Relaxed structures: Ta2MoS5Se

In Ta2MoS5Se, a fraction x of the Ta atoms was replaced by Nb. Every composition used one cell of 9 atoms with 2 of these sites, and the atoms and the lattice relaxed.

Ta2MoS5Se (Cm), relaxed in r2SCAN+D3(BJ)-ATM:
{"group": "Cm", "cell": {"a": 5.725, "b": 9.895, "c": 6.475, "beta": 107.08}, "sites": [["Mo", "2a", 0.0072, 0.5, 0.9991], ["S", "2a", 0.255, 0, 0.2417], ["S", "4b", 0.0839, 0.3351, 0.7505], ["S", "4b", 0.2488, 0.335, 0.2493], ["Se", "2a", 0.0835, 0, 0.7242], ["Ta", "4b", 0.4991, 0.3322, 0.0005]]}

TaNbMoS5Se (P1), relaxed in rVV10:
9
Lattice="2.8999 -5.0094 0.0017 2.9013 5.0102 0.0009 -1.9218 -0.0007 6.1545" pbc="T T T"
Nb 2.896 -3.325 0.006
Ta 2.897 3.326 0.007
S 1.015 -0.008 1.519
S 3.868 -1.645 1.57
S 3.854 1.653 1.57
Se -0.904 -0.005 4.415
S 1.952 -1.644 4.588
S 1.939 1.651 4.588
Mo 1.02 -0.001 6.154

TaNbMoS5Se (P1), relaxed in r2SCAN+D3(BJ)-ATM:
9
Lattice="2.8663 -4.9527 -0.0003 2.8668 4.953 0 -1.9023 0.0001 6.1711" pbc="T T T"
Nb 2.86 -3.29 0.002
Ta 2.862 3.291 0.004
S 3.824 -1.625 1.543
S 1.007 -0.009 1.495
S 3.808 1.633 1.543
Se -0.895 -0.005 4.465
S 1.925 -1.624 4.626
S 1.91 1.632 4.627
Mo 1.007 0 6.167

TaNbMoS5Se (P1), relaxed in HSE06+D3(BJ):
9
Lattice="2.8127 -4.8599 -0.0005 2.8136 4.8604 -0.0018 -1.869 -0.001 5.8621" pbc="T T T"
Nb 2.8 -3.234 0.003
Ta 2.801 3.234 0.003
S 3.746 -1.598 1.542
S 0.997 -0.003 1.5
S 3.741 1.6 1.541
Se -0.872 -0.001 4.164
S 1.879 -1.595 4.312
S 1.874 1.596 4.312
Mo 0.993 -0.001 5.859

Nb2MoS5Se (Cm), relaxed in rVV10:
{"group": "Cm", "cell": {"a": 5.808, "b": 10.029, "c": 6.428, "beta": 107.37}, "sites": [["Mo", "2a", 0.0072, 0.5, 0.0001], ["Nb", "4b", 0.4997, 0.3318, 0.0009], ["S", "2a", 0.2577, 0, 0.2472], ["S", "4b", 0.0817, 0.336, 0.7444], ["S", "4b", 0.2498, 0.3359, 0.2556], ["Se", "2a", 0.0822, 0, 0.7165]]}

Nb2MoS5Se (Cm), relaxed in r2SCAN+D3(BJ)-ATM:
{"group": "Cm", "cell": {"a": 5.74, "b": 9.916, "c": 6.439, "beta": 107.2}, "sites": [["Mo", "2a", 0.0073, 0.5, 0.9996], ["Nb", "4b", 0.4993, 0.3321, 0.0006], ["S", "2a", 0.2573, 0, 0.2429], ["S", "4b", 0.0825, 0.3361, 0.7488], ["S", "4b", 0.2483, 0.336, 0.2508], ["Se", "2a", 0.0844, 0, 0.7226]]}

Nb2MoS5Se (Cm), relaxed in HSE06+D3(BJ):
{"group": "Cm", "cell": {"a": 5.626, "b": 9.714, "c": 6.132, "beta": 107.74}, "sites": [["Mo", "2a", 0.0084, 0.5, 0], ["Nb", "4b", 0.4983, 0.3325, 0.0008], ["S", "2a", 0.2626, 0, 0.2566], ["S", "4b", 0.0777, 0.3361, 0.735], ["S", "4b", 0.2528, 0.3358, 0.264], ["Se", "2a", 0.0808, 0, 0.7096]]}
